Relaxed structures from a DFT study of these cases, among others:
- the etch reaction GaF3(s) + 2 CH4(g) → GaF(CH3)2(g) + 2 HF(g) of bulk GaF3 (R-3c)
- gaseous GaF(CH3)2
- the reaction Ga(CH3)* + F* + Al(CH3)3(g) → Ga(CH3)2* + AlF(CH3)2(g) at a top Ga atom (originally bonded to 5 F) on GaF3(01-12) at its fivefold site
- the reaction Ga* + 3 F* + 2 Al(CH3)3(g) → Ga vacancy + GaF(CH3)2(g) + 2 AlF(CH3)2(g) at a top Ga atom (originally bonded to 5 F) on GaF3(01-12) at its fivefold site
- a top Ga atom (originally bonded to 5 F) carrying 1 CH3 (the surface has 1 F fewer) on GaF3(01-12) at its fivefold site
- the reaction Ga* + 3 F* + 2 CH4(g) → Ga vacancy + GaF(CH3)2(g) + 2 HF(g) at a top Ga atom (originally bonded to 5 F) on GaF3(01-12) at its fivefold site
- the reaction Ga* + 3 F* → Ga vacancy + GaF3(g) at a top Ga atom (originally bonded to 5 F) on GaF3(01-12) at its fivefold site
- the reaction Ga(CH3)2* + F* → Ga vacancy + GaF(CH3)2(g) at a top Ga atom (originally bonded to 5 F) on GaF3(01-12) at its fivefold site

They can include metastable forms and reference structures, such as a clean host or a free molecule. Learned potentials proposed many of the starting structures, and made any amorphous part.

A slab (C2F142Ga48H6), relaxed in r2SCAN+rVV10 with the first 56 atoms held:
198
Lattice="14.2072 0 0 0.9766 14.1736 0 0 0 30" pbc="T T F"
F 6.819 0.623 6
F 13.922 0.623 6
F 3.511 4.167 6.001
F 10.614 4.166 6
F 7.306 7.71 6
F 14.411 7.71 6
F 3.999 11.253 6
F 11.103 11.253 6
F 2.131 0.551 7.268
F 9.235 0.551 7.268
F 4.355 1.89 7.332
F 11.459 1.89 7.331
F 5.927 4.095 7.269
F 13.031 4.095 7.268
F 1.047 5.433 7.332
F 8.151 5.433 7.331
F 2.62 7.638 7.269
F 9.723 7.638 7.268
F 4.843 8.977 7.332
F 11.947 8.977 7.331
F 6.415 11.182 7.269
F 13.519 11.181 7.269
F 1.536 12.52 7.332
F 8.639 12.52 7.331
Ga 0.254 0.226 7.605
Ga 7.357 0.226 7.605
Ga 4.05 3.77 7.606
Ga 11.153 3.77 7.605
Ga 0.742 7.313 7.606
Ga 7.846 7.313 7.605
Ga 4.538 10.857 7.606
Ga 11.642 10.857 7.605
Ga 3.792 0.278 8.02
Ga 10.896 0.278 8.02
Ga 0.484 3.821 8.02
Ga 7.588 3.821 8.02
Ga 4.28 7.365 8.02
Ga 11.384 7.365 8.02
Ga 0.973 10.908 8.02
Ga 8.076 10.908 8.02
F 7.137 2.047 8.249
F 14.241 2.047 8.249
F 2.252 3.317 8.225
F 9.355 3.317 8.225
F 3.829 5.591 8.25
F 10.933 5.591 8.249
F 6.048 6.86 8.226
F 13.151 6.86 8.225
F 7.626 9.134 8.249
F 14.729 9.134 8.25
F 2.74 10.403 8.226
F 9.844 10.403 8.225
F 4.318 12.678 8.249
F 11.421 12.678 8.249
F 6.536 13.947 8.225
F 13.639 13.947 8.225
F 4.577 3.438 9.46
F 11.688 3.421 9.454
F 1.224 7.023 9.522
F 8.317 7.011 9.491
F 5.077 10.532 9.458
F 12.143 10.573 9.496
F 1.758 14.085 9.475
F 8.858 14.073 9.463
F 3.411 0.884 9.71
F 10.535 0.861 9.72
F 7.206 4.411 9.707
F 14.291 4.422 9.698
F 3.921 7.997 9.695
F 10.997 7.95 9.703
F 7.719 11.503 9.715
F 14.8 11.571 9.684
F 5.767 0.897 10.85
F 2.469 4.403 10.842
F 9.571 4.402 10.837
F 13.333 7.947 10.836
F 1.555 9.352 10.774
F 2.972 11.547 10.821
F 12.89 0.868 10.896
F 1.004 2.233 10.919
F 8.122 2.229 10.86
F 4.832 5.783 10.884
F 11.935 5.753 10.857
F 6.246 7.972 10.927
F 8.593 9.312 10.946
F 10.071 11.532 10.923
F 5.308 12.885 10.869
F 12.408 12.862 10.937
Ga 0.476 0.443 11.233
Ga 7.572 0.462 11.213
Ga 4.276 4.012 11.204
Ga 11.377 3.998 11.195
Ga 4.76 11.103 11.199
Ga 8.058 7.534 11.288
Ga 0.935 7.606 11.343
Ga 11.872 11.079 11.305
Ga 0.709 4.034 11.434
Ga 4.49 7.571 11.449
Ga 1.219 11.069 11.399
Ga 4.034 0.479 11.471
Ga 11.127 0.459 11.492
Ga 7.831 4 11.465
Ga 11.628 7.537 11.474
Ga 8.318 11.107 11.48
F 9.815 7.037 11.746
F 2.228 0.058 11.844
F 9.314 0.058 11.845
F 3.739 2.303 11.849
F 10.846 2.294 11.83
F 6.015 3.57 11.817
F 13.126 3.579 11.845
F 7.503 5.804 11.838
F 2.745 7.098 11.806
F 11.32 9.36 11.809
F 6.496 10.695 11.824
F 13.652 10.654 11.805
F 7.996 12.944 11.828
F 0.441 5.803 11.883
F 4.224 9.402 11.851
F 0.969 12.902 11.876
F 7.173 1.117 12.977
F 3.9 4.64 12.989
F 11.007 4.632 12.968
F 0.675 8.214 12.987
F 4.388 11.752 12.972
F 0.124 1.052 13.057
F 7.645 8.062 13.086
F 1.857 10.741 13.145
F 11.614 11.637 13.113
F 4.55 0.135 13.246
F 11.693 0.16 13.242
F 8.408 3.637 13.209
F 1.307 3.682 13.215
F 12.133 7.149 13.242
F 8.845 10.822 13.223
F 4.931 7.242 13.283
F 10.041 8.374 13.878
F 6.322 4.571 14.334
F 9.562 1.098 14.41
F 8.693 5.98 14.371
F 12.349 9.432 14.43
F 6.769 11.739 14.381
F 13.948 11.7 14.405
F 2.435 0.956 14.471
F 4.899 2.412 14.479
F 11.948 2.428 14.452
F 5.42 9.524 14.534
F 9.142 13.13 14.491
Ga 4.546 4.209 14.643
Ga 11.573 4.222 14.643
F 13.414 4.441 14.574
Ga 5.007 11.331 14.637
Ga 7.767 0.744 14.663
Ga 0.651 0.679 14.753
Ga 8.455 7.816 14.786
Ga 1.483 11.177 14.898
Ga 12.151 11.247 14.903
F 1.979 13.017 14.913
Ga 1.041 4.122 15.001
Ga 8.113 4.266 15.032
Ga 11.47 7.815 14.966
Ga 4.289 0.654 15.097
Ga 11.324 0.684 15.076
Ga 4.981 7.691 15.084
Ga 8.561 11.355 15.067
F 2.886 3.729 15.326
F 3.35 10.894 15.304
F 6.137 0.275 15.403
F 7.619 2.415 15.423
F 9.948 3.813 15.396
F 11.498 5.912 15.359
F 8.031 9.54 15.351
F 10.352 10.857 15.35
F 11.87 13.057 15.369
F 13.222 0.323 15.465
F 4.441 5.854 15.46
F 6.729 7.345 15.514
F 4.824 12.989 15.454
F 0.59 2.393 15.567
F 1.125 5.577 15.917
F 9.793 7.662 16.092
F 3.814 8.279 16.204
F 1.025 10.177 16.219
F 12.391 8.033 16.519
F 7.673 4.819 16.627
F 3.861 1.241 16.683
F 11.001 1.29 16.683
F 12.634 10.873 16.65
F 8.143 11.9 16.677
H 9.962 10.015 17.717
Ga 12.424 9.426 17.995
H 14.775 8.541 18.095
C 10.57 9.583 18.51
H 10.169 8.602 18.763
C 14.164 9.138 18.768
H 14.663 10.094 18.923
H 10.487 10.226 19.388
H 14.07 8.629 19.727

A slab (C2F142Ga48H6), relaxed in r2SCAN+rVV10 with the first 56 atoms held:
198
Lattice="14.2072 0 0 0.9766 14.1736 0 0 0 30" pbc="T T F"
F 6.819 0.623 6
F 13.922 0.623 6
F 3.511 4.167 6.001
F 10.614 4.166 6
F 7.306 7.71 6
F 14.411 7.71 6
F 3.999 11.253 6
F 11.103 11.253 6
F 2.131 0.551 7.268
F 9.235 0.551 7.268
F 4.355 1.89 7.332
F 11.459 1.89 7.331
F 5.927 4.095 7.269
F 13.031 4.095 7.268
F 1.047 5.433 7.332
F 8.151 5.433 7.331
F 2.62 7.638 7.269
F 9.723 7.638 7.268
F 4.843 8.977 7.332
F 11.947 8.977 7.331
F 6.415 11.182 7.269
F 13.519 11.181 7.269
F 1.536 12.52 7.332
F 8.639 12.52 7.331
Ga 0.254 0.226 7.605
Ga 7.357 0.226 7.605
Ga 4.05 3.77 7.606
Ga 11.153 3.77 7.605
Ga 0.742 7.313 7.606
Ga 7.846 7.313 7.605
Ga 4.538 10.857 7.606
Ga 11.642 10.857 7.605
Ga 3.792 0.278 8.02
Ga 10.896 0.278 8.02
Ga 0.484 3.821 8.02
Ga 7.588 3.821 8.02
Ga 4.28 7.365 8.02
Ga 11.384 7.365 8.02
Ga 0.973 10.908 8.02
Ga 8.076 10.908 8.02
F 7.137 2.047 8.249
F 14.241 2.047 8.249
F 2.252 3.317 8.225
F 9.355 3.317 8.225
F 3.829 5.591 8.25
F 10.933 5.591 8.249
F 6.048 6.86 8.226
F 13.151 6.86 8.225
F 7.626 9.134 8.249
F 14.729 9.134 8.25
F 2.74 10.403 8.226
F 9.844 10.403 8.225
F 4.318 12.678 8.249
F 11.421 12.678 8.249
F 6.536 13.947 8.225
F 13.639 13.947 8.225
F 1.307 6.917 9.424
F 4.558 3.465 9.473
F 11.7 3.461 9.461
F 8.328 7.019 9.487
F 5.043 10.517 9.465
F 12.138 10.57 9.493
F 1.725 14.116 9.486
F 8.85 14.077 9.456
F 3.427 0.897 9.701
F 10.525 0.896 9.699
F 7.203 4.425 9.702
F 14.326 4.45 9.716
F 3.858 7.941 9.722
F 11.101 7.956 9.722
F 14.829 11.426 9.727
F 7.705 11.5 9.709
F 5.755 0.902 10.836
F 8.11 2.247 10.844
F 9.569 4.443 10.829
F 5.297 12.87 10.844
F 12.875 0.942 10.905
F 1.009 2.25 10.907
F 2.453 4.454 10.879
F 4.758 5.804 10.921
F 11.971 5.789 10.873
F 6.231 7.964 10.907
F 8.593 9.309 10.929
F 2.933 11.478 10.89
F 10.057 11.529 10.897
F 12.379 12.879 10.882
F 13.446 7.961 11.045
F 1.485 9.244 10.982
Ga 1.01 7.474 11.127
Ga 7.557 0.472 11.206
Ga 4.263 3.998 11.233
Ga 11.366 4.025 11.207
Ga 4.755 11.105 11.213
Ga 0.453 0.466 11.289
Ga 8.049 7.544 11.286
Ga 11.855 11.11 11.302
Ga 4.027 0.466 11.472
Ga 11.117 0.482 11.462
Ga 0.712 4.009 11.468
Ga 7.831 4.009 11.462
Ga 11.612 7.543 11.524
Ga 4.493 7.58 11.484
Ga 1.193 11.091 11.531
Ga 8.31 11.111 11.475
F 9.812 7.033 11.733
F 15.02 12.918 11.73
F 2.228 0.03 11.777
F 9.298 0.069 11.806
F 3.713 2.3 11.844
F 10.816 2.328 11.796
F 6.009 3.587 11.811
F 7.487 5.816 11.823
F 11.323 9.361 11.798
F 13.609 10.631 11.82
F 6.496 10.666 11.802
F 7.981 12.945 11.813
F 13.129 3.641 11.866
F 0.48 5.87 11.919
F 2.663 7.189 11.94
F 4.214 9.387 11.854
F 7.166 1.136 12.958
F 3.893 4.629 13.011
F 11.026 4.686 12.971
F 4.421 11.724 12.977
F 0.22 1.07 13.092
F 7.645 8.07 13.076
F 11.599 11.649 13.1
F 4.568 0.121 13.223
F 11.637 0.132 13.185
F 1.285 3.716 13.235
F 8.414 3.664 13.201
F 1.679 10.579 13.234
F 8.861 10.807 13.201
F 4.904 7.245 13.3
F 12.204 7.201 13.26
F 2.081 12.947 13.844
F 10.058 8.346 13.866
F 11.849 2.442 14.306
F 6.318 4.585 14.33
F 9.542 1.121 14.363
F 4.941 2.403 14.416
F 8.684 5.996 14.371
F 12.36 9.467 14.443
F 6.792 11.713 14.354
F 13.92 11.869 14.43
F 9.138 13.131 14.436
F 2.495 0.903 14.513
Ga 7.77 0.751 14.644
F 5.401 9.52 14.568
Ga 4.55 4.183 14.666
Ga 11.559 4.218 14.658
F 13.397 4.335 14.75
Ga 5.029 11.349 14.663
Ga 0.73 0.382 14.813
Ga 8.456 7.823 14.787
Ga 12.181 11.31 14.909
Ga 11.316 0.704 15.025
Ga 8.1 4.276 15.04
Ga 11.468 7.857 15.006
Ga 8.589 11.367 15.048
Ga 1.542 11.551 15.009
Ga 4.308 0.671 15.106
Ga 1.046 3.93 15.083
Ga 4.97 7.692 15.121
F 13.145 0.32 15.268
F 2.925 3.626 15.349
F 11.499 5.944 15.32
F 8.043 9.547 15.332
F 10.371 10.854 15.327
F 3.376 10.993 15.331
F 6.163 0.269 15.387
F 7.615 2.431 15.407
F 9.934 3.853 15.417
F 11.773 13.101 15.362
F 4.434 5.841 15.463
F 6.725 7.353 15.512
F 4.9 13.008 15.481
F 0.634 2.222 15.589
F 1.201 5.484 15.825
F 1.016 10.263 16.047
F 9.796 7.698 16.101
F 1.825 13.184 16.136
F 3.779 8.26 16.221
F 12.419 8.052 16.533
F 11.006 1.387 16.608
F 7.658 4.854 16.625
F 3.999 1.319 16.695
F 12.63 10.929 16.66
F 8.165 11.91 16.656
H 10.051 10.128 17.808
H 0.688 8.741 17.94
Ga 12.499 9.482 18.005
C 10.648 9.595 18.546
H 10.234 8.595 18.679
C 14.273 9.217 18.695
H 14.718 10.181 18.941
H 10.572 10.127 19.495
H 14.245 8.601 19.594
